Relaxed structures: Pm-3m TiRe(100) on Pnma Nb2C(201)

5 cells of TiRe(100) on 1 of Nb2C(201), with [010] along [010]; the film is strained by −0.3% and −4.5% in the plane and +2.8% along its normal. The learned potential PET-MAD placed the film on the substrate, for up to three pairs of terminations. DFT then relaxed up to 6 Å on each side of the interface, with the rest of the substrate held and the rest of the film rigid, and the same atoms of each slab alone.

The interface (16 C, 32 Nb, 20 Re and 20 Ti atoms), relaxed in r2SCAN+rVV10:
88
Lattice="3.0879 0 0 0 14.7813 0 0 0 40.32" pbc="T T F"
Nb 0.767 10.342 7.309
Nb 0.771 3.151 7.389
C 2.312 8.837 7.496
C 0.772 5.179 7.671
Nb 0.768 0.261 7.847
Nb 0.771 7.385 7.878
Nb 2.314 12.542 8.9
Nb 2.317 5.068 9.088
C 0.769 11.017 9.305
C 2.312 14.766 9.283
Nb 2.314 2.158 9.68
Nb 2.314 9.536 9.678
Nb 0.772 7.122 10.842
Nb 0.769 14.515 10.783
C 0.771 1.919 11.211
C 2.314 5.645 11.236
Nb 0.773 11.615 11.441
Nb 0.77 4.136 11.573
Nb 2.316 9.205 12.604
Nb 2.316 1.708 12.721
C 0.772 7.711 12.963
C 2.316 11.418 12.973
Nb 2.316 6.22 13.331
Nb 2.316 13.587 13.357
Nb 0.772 3.783 14.519
Nb 0.772 11.197 14.493
C 2.316 2.292 14.888
C 0.772 13.366 14.877
Nb 0.772 8.295 15.129
Nb 0.772 0.798 15.246
Nb 2.316 13.128 16.298
Nb 2.316 5.836 16.534
C 2.316 8.079 16.67
C 0.772 4.355 16.843
Nb 2.316 10.243 16.953
Nb 2.316 2.86 17.079
Nb 0.772 0.372 18.119
Nb 0.772 8.012 18.228
C 2.316 13.687 18.335
C 0.772 10.081 18.48
Nb 0.772 12.184 18.636
Nb 0.772 4.644 19.216
C 0.773 0.596 20.186
Nb 2.317 2.129 20.167
Nb 2.317 10.229 20.176
Nb 2.317 6.946 20.354
Nb 2.317 13.787 20.488
C 2.317 4.537 21.091
Re 0.773 8.8 21.837
Re 0.773 11.962 21.844
Re 0.773 3.233 22.034
Re 0.773 5.873 22.08
Re 0.773 0.382 22.225
Ti 2.317 10.458 23.426
Ti 2.317 7.544 23.615
Ti 2.317 13.413 23.611
Ti 2.317 1.688 23.782
Ti 2.317 4.578 23.778
Re 0.773 9.036 25.133
Re 0.773 11.931 25.128
Re 0.773 0.126 25.238
Re 0.773 6.095 25.232
Re 0.773 3.126 25.31
Ti 2.317 1.613 26.841
Ti 2.317 4.606 26.844
Ti 2.317 7.564 26.793
Ti 2.317 10.492 26.759
Ti 2.317 13.422 26.794
Re 0.773 0.149 28.396
Re 0.773 3.105 28.396
Re 0.773 6.062 28.396
Re 0.773 9.018 28.396
Re 0.773 11.974 28.396
Ti 2.317 1.631 29.969
Ti 2.317 4.587 29.969
Ti 2.317 7.543 29.969
Ti 2.317 10.499 29.969
Ti 2.317 13.456 29.969
Re 0.772 0.15 31.607
Re 0.772 3.106 31.607
Re 0.772 6.062 31.607
Re 0.772 9.019 31.607
Re 0.772 11.975 31.607
Ti 2.319 1.632 33.048
Ti 2.319 4.588 33.048
Ti 2.319 7.544 33.048
Ti 2.319 10.501 33.048
Ti 2.319 13.457 33.048

The slab of Pnma Nb2C(201) alone (16 C and 32 Nb atoms), relaxed in r2SCAN+rVV10:
48
Lattice="3.0879 0 0 0 14.7813 0 0 0 26.88" pbc="T T F"
Nb 0.767 10.342 6.827
Nb 0.771 3.151 6.906
C 2.312 8.837 7.013
C 0.772 5.179 7.188
Nb 0.768 0.261 7.364
Nb 0.771 7.385 7.396
Nb 2.314 12.542 8.417
Nb 2.317 5.068 8.605
C 0.769 11.017 8.822
C 2.312 14.766 8.8
Nb 2.314 2.158 9.197
Nb 2.314 9.536 9.195
Nb 0.769 14.515 10.3
Nb 0.772 7.122 10.36
C 0.771 1.919 10.729
C 2.314 5.645 10.754
Nb 0.773 11.615 10.959
Nb 0.77 4.136 11.091
Nb 2.316 9.205 12.121
Nb 2.316 1.708 12.239
C 0.772 7.711 12.48
C 2.316 11.418 12.491
Nb 2.316 6.22 12.848
Nb 2.316 13.587 12.874
Nb 0.772 3.783 14.036
Nb 0.772 11.197 14.011
C 2.316 2.292 14.405
C 0.772 13.366 14.394
Nb 0.772 8.295 14.646
Nb 0.772 0.798 14.764
Nb 2.316 5.865 15.796
Nb 2.316 13.162 15.929
C 0.772 4.377 16.147
C 2.316 8.08 16.169
Nb 2.316 2.888 16.519
Nb 2.316 10.248 16.591
Nb 0.772 0.467 17.672
Nb 0.772 7.844 17.693
C 0.772 10.021 18.132
C 2.316 13.758 18.065
Nb 0.772 4.955 18.322
Nb 0.772 12.238 18.491
Nb 2.316 2.591 19.449
Nb 2.316 9.767 19.566
C 2.316 4.824 19.738
C 0.772 1.115 19.857
Nb 2.316 6.836 20.075
Nb 2.316 14.402 20.074

The strained slab of Pm-3m TiRe(100) alone (20 Re and 20 Ti atoms), relaxed in r2SCAN+rVV10:
40
Lattice="3.0879 0 0 0 14.7813 0 0 0 24" pbc="T T F"
Re 0.764 6.035 6.499
Re 0.777 12.23 6.534
Re 0.772 14.617 6.54
Re 0.792 3.503 6.571
Re 0.78 8.58 6.576
Ti 2.321 1.638 7.916
Ti 2.32 10.433 7.915
Ti 2.322 4.612 8.209
Ti 2.317 7.46 8.207
Ti 2.319 13.424 8.242
Re 0.776 0.162 9.638
Re 0.778 3.057 9.627
Re 0.776 9.015 9.628
Re 0.776 11.907 9.641
Re 0.775 6.036 9.765
Ti 2.321 1.598 11.236
Ti 2.32 10.473 11.237
Ti 2.321 4.539 11.282
Ti 2.32 7.531 11.282
Ti 2.32 13.426 11.265
Re 0.776 0.123 12.835
Re 0.776 3.079 12.835
Re 0.776 6.036 12.835
Re 0.776 8.992 12.835
Re 0.776 11.948 12.835
Ti 2.32 1.605 14.407
Ti 2.32 4.561 14.407
Ti 2.32 7.517 14.407
Ti 2.32 10.473 14.407
Ti 2.32 13.43 14.407
Re 0.775 0.124 16.045
Re 0.775 3.08 16.045
Re 0.775 6.036 16.045
Re 0.775 8.993 16.045
Re 0.775 11.949 16.045
Ti 2.322 1.606 17.487
Ti 2.322 4.562 17.487
Ti 2.322 7.518 17.487
Ti 2.322 10.475 17.487
Ti 2.322 13.431 17.487

The interface (16 C, 32 Nb, 20 Re and 20 Ti atoms), relaxed in r2SCAN+rVV10:
88
Lattice="3.0879 0 0 0 14.7813 0 0 0 40.32" pbc="T T F"
Nb 2.318 1.125 7.293
Nb 2.324 8.263 7.372
C 0.774 14.369 7.374
C 2.31 3.259 7.591
Nb 2.318 12.983 7.848
Nb 2.315 5.391 7.881
Nb 0.771 10.494 8.931
Nb 0.769 3.071 9.009
C 0.771 5.253 9.312
C 2.315 9.012 9.352
Nb 0.773 0.202 9.623
Nb 0.773 7.47 9.639
Nb 2.316 12.563 10.709
Nb 2.316 5.086 10.853
C 0.771 11.045 11.046
C 2.315 14.761 11.134
Nb 2.317 9.563 11.426
Nb 2.316 2.16 11.49
Nb 0.772 7.117 12.638
Nb 0.772 14.531 12.613
C 0.772 1.919 12.996
C 2.316 5.626 13.007
Nb 0.772 11.629 13.248
Nb 0.772 4.132 13.366
Nb 2.316 9.205 14.401
Nb 2.316 1.708 14.518
C 0.772 7.711 14.76
C 2.316 11.418 14.77
Nb 2.316 6.22 15.128
Nb 2.316 13.587 15.154
Nb 0.773 3.801 16.246
Nb 0.772 11.2 16.37
C 2.317 2.31 16.574
C 0.772 13.368 16.658
Nb 0.773 0.798 16.922
Nb 0.773 8.289 17.02
Nb 2.317 5.8 18.167
Nb 2.317 13.35 18.175
C 0.773 4.295 18.311
C 2.317 8.038 18.535
Nb 2.317 2.791 18.634
Nb 2.317 10.153 19.182
Nb 0.774 7.584 20.074
C 2.318 14.05 20.142
Nb 0.774 0.843 20.232
Nb 0.774 4.337 20.522
Nb 0.774 12.493 20.532
C 0.774 10.025 21.079
Re 2.318 2.577 21.898
Re 2.318 5.801 21.957
Re 2.318 8.67 21.981
Re 2.318 11.287 22.19
Re 2.318 14.293 22.16
Ti 0.775 1.161 23.598
Ti 0.775 4.101 23.571
Ti 0.774 7.05 23.645
Ti 0.775 9.944 23.812
Ti 0.775 12.928 23.774
Re 2.319 2.625 25.173
Re 2.319 5.556 25.186
Re 2.319 14.454 25.238
Re 2.319 8.481 25.275
Re 2.319 11.459 25.303
Ti 0.775 1.145 26.803
Ti 0.775 4.08 26.803
Ti 0.775 7.016 26.826
Ti 0.775 9.982 26.864
Ti 0.775 12.96 26.855
Re 2.319 2.604 28.421
Re 2.319 5.56 28.421
Re 2.319 8.516 28.421
Re 2.319 11.473 28.421
Re 2.319 14.429 28.421
Ti 0.775 1.129 29.993
Ti 0.775 4.085 29.993
Ti 0.775 7.041 29.993
Ti 0.775 9.998 29.993
Ti 0.775 12.954 29.993
Re 2.318 2.604 31.631
Re 2.318 5.561 31.631
Re 2.318 8.517 31.631
Re 2.318 11.473 31.631
Re 2.318 14.429 31.631
Ti 0.777 1.13 33.073
Ti 0.777 4.086 33.073
Ti 0.777 7.043 33.073
Ti 0.777 9.999 33.073
Ti 0.777 12.955 33.073

The slab of Pnma Nb2C(201) alone (16 C and 32 Nb atoms), relaxed in r2SCAN+rVV10:
48
Lattice="3.0879 0 0 0 14.7813 0 0 0 26.88" pbc="T T F"
Nb 2.318 1.125 6.849
Nb 2.324 8.263 6.927
C 0.774 14.369 6.93
C 2.31 3.259 7.147
Nb 2.315 5.391 7.437
Nb 2.318 12.983 7.404
Nb 0.771 10.494 8.487
Nb 0.769 3.071 8.565
C 0.771 5.253 8.868
C 2.315 9.012 8.908
Nb 0.773 0.202 9.179
Nb 0.773 7.47 9.194
Nb 2.316 12.563 10.264
Nb 2.316 5.086 10.409
C 0.771 11.045 10.602
C 2.315 14.761 10.69
Nb 2.316 2.16 11.046
Nb 2.317 9.563 10.982
Nb 0.772 7.117 12.194
Nb 0.772 14.531 12.169
C 0.772 1.919 12.552
C 2.316 5.626 12.563
Nb 0.772 11.629 12.804
Nb 0.772 4.132 12.921
Nb 2.316 9.205 13.957
Nb 2.316 1.708 14.074
C 0.772 7.711 14.315
C 2.316 11.418 14.326
Nb 2.316 6.22 14.684
Nb 2.316 13.587 14.71
Nb 0.772 11.192 15.826
Nb 0.773 3.77 15.89
C 0.773 13.355 16.222
C 2.317 2.279 16.264
Nb 0.766 8.288 16.485
Nb 0.772 0.778 16.649
Nb 2.316 5.882 17.646
Nb 2.318 13.129 17.744
C 0.781 4.374 17.972
C 2.304 8.095 18.027
Nb 2.327 2.899 18.398
Nb 2.312 10.276 18.369
Nb 0.78 0.375 19.504
Nb 0.756 7.977 19.474
C 0.769 10.097 19.782
Nb 0.862 4.842 20.021
C 2.322 13.745 19.994
Nb 0.774 12.215 20.139

The interface (16 C, 32 Nb, 20 Re and 20 Ti atoms), relaxed in r2SCAN+rVV10:
88
Lattice="3.0879 0 0 0 14.7813 0 0 0 40.32" pbc="T T F"
Nb 0.78 3.397 6.616
Nb 2.32 1.047 7.737
C 0.774 14.281 7.922
C 2.323 3.234 8.048
Nb 2.321 5.355 8.381
Nb 2.318 12.942 8.405
Nb 0.779 3.066 9.534
Nb 0.773 10.455 9.565
C 2.319 8.971 9.766
C 0.776 5.262 9.852
Nb 0.777 7.527 10.127
Nb 0.772 0.186 10.155
Nb 2.317 12.556 11.266
Nb 2.32 5.093 11.373
C 0.773 11.032 11.627
C 2.315 14.76 11.661
Nb 2.315 2.154 12.027
Nb 2.32 9.545 12.004
Nb 0.772 14.531 13.142
Nb 0.772 7.117 13.168
C 0.772 1.919 13.526
C 2.316 5.626 13.536
Nb 0.772 11.629 13.778
Nb 0.772 4.132 13.895
Nb 2.316 9.205 14.931
Nb 2.316 1.708 15.048
C 0.772 7.711 15.289
C 2.316 11.418 15.3
Nb 2.316 6.22 15.658
Nb 2.316 13.587 15.683
Nb 0.772 3.78 16.81
Nb 0.772 11.22 16.842
C 2.316 2.298 17.159
C 0.772 13.375 17.213
Nb 0.772 0.794 17.521
Nb 0.772 8.23 17.469
Nb 2.316 5.806 18.685
Nb 2.316 13.255 18.785
C 0.772 4.328 18.912
C 2.316 8.011 18.991
Nb 2.316 2.85 19.241
Nb 2.316 10.184 19.349
Nb 0.772 7.691 20.526
Nb 0.772 0.788 20.761
C 0.772 9.95 20.814
C 2.316 13.964 20.796
Re 0.772 4.508 21.009
Nb 0.772 12.32 21.163
Nb 2.316 9.531 22.294
Re 2.316 2.875 22.368
Re 2.316 6.093 22.375
Re 2.316 14.602 22.755
Re 2.315 11.821 23.239
Ti 0.771 4.516 24.068
Ti 0.772 7.494 24.108
Ti 0.772 1.56 24.189
Ti 0.771 13.413 24.566
Ti 0.771 10.35 24.68
Re 2.315 3.076 25.746
Re 2.315 6.007 25.692
Re 2.315 0.161 25.936
Re 2.315 8.862 25.985
Re 2.315 11.916 26.121
Ti 0.771 4.542 27.398
Ti 0.771 1.632 27.468
Ti 0.771 7.431 27.469
Ti 0.771 10.415 27.612
Ti 0.771 13.442 27.577
Re 2.315 0.102 29.098
Re 2.315 3.058 29.098
Re 2.315 6.014 29.098
Re 2.315 8.971 29.098
Re 2.315 11.927 29.098
Ti 0.771 1.583 30.67
Ti 0.771 4.539 30.67
Ti 0.771 7.496 30.67
Ti 0.771 10.452 30.67
Ti 0.771 13.408 30.67
Re 2.314 0.102 32.308
Re 2.314 3.059 32.308
Re 2.314 6.015 32.308
Re 2.314 8.971 32.308
Re 2.314 11.927 32.308
Ti 0.773 1.584 33.75
Ti 0.773 4.541 33.75
Ti 0.773 7.497 33.75
Ti 0.773 10.453 33.75
Ti 0.773 13.409 33.75

The slab of Pnma Nb2C(201) alone (16 C and 32 Nb atoms), relaxed in r2SCAN+rVV10:
48
Lattice="3.0879 0 0 0 14.7813 0 0 0 28.8" pbc="T T F"
Nb 0.78 3.397 6.603
Nb 2.32 1.047 7.724
C 0.774 14.281 7.909
C 2.323 3.234 8.035
Nb 2.321 5.355 8.368
Nb 2.318 12.942 8.392
Nb 0.779 3.066 9.521
Nb 0.773 10.455 9.552
C 0.776 5.262 9.839
C 2.319 8.971 9.752
Nb 0.772 0.186 10.142
Nb 0.777 7.527 10.113
Nb 2.317 12.556 11.253
Nb 2.32 5.093 11.36
C 0.773 11.032 11.614
C 2.315 14.76 11.648
Nb 2.315 2.154 12.014
Nb 2.32 9.545 11.991
Nb 0.772 14.531 13.129
Nb 0.772 7.117 13.155
C 0.772 1.919 13.513
C 2.316 5.626 13.523
Nb 0.772 11.629 13.765
Nb 0.772 4.132 13.882
Nb 2.316 9.205 14.917
Nb 2.316 1.708 15.035
C 0.772 7.711 15.276
C 2.316 11.418 15.287
Nb 2.316 6.22 15.645
Nb 2.316 13.587 15.67
Nb 0.772 3.791 16.829
Nb 0.772 11.192 16.791
C 2.316 2.292 17.195
C 0.772 13.357 17.172
Nb 0.772 8.259 17.457
Nb 0.772 0.787 17.576
Nb 2.316 5.808 18.685
Nb 2.316 13.159 18.687
C 2.316 8.059 18.979
C 0.772 4.372 19.116
Nb 2.316 2.89 19.265
Nb 2.316 10.256 19.312
Nb 0.772 0.407 20.432
Nb 0.772 7.936 20.444
C 0.772 10.078 20.818
C 2.316 13.806 20.942
Nb 0.772 12.279 21.126
Nb 2.316 9.883 22.231
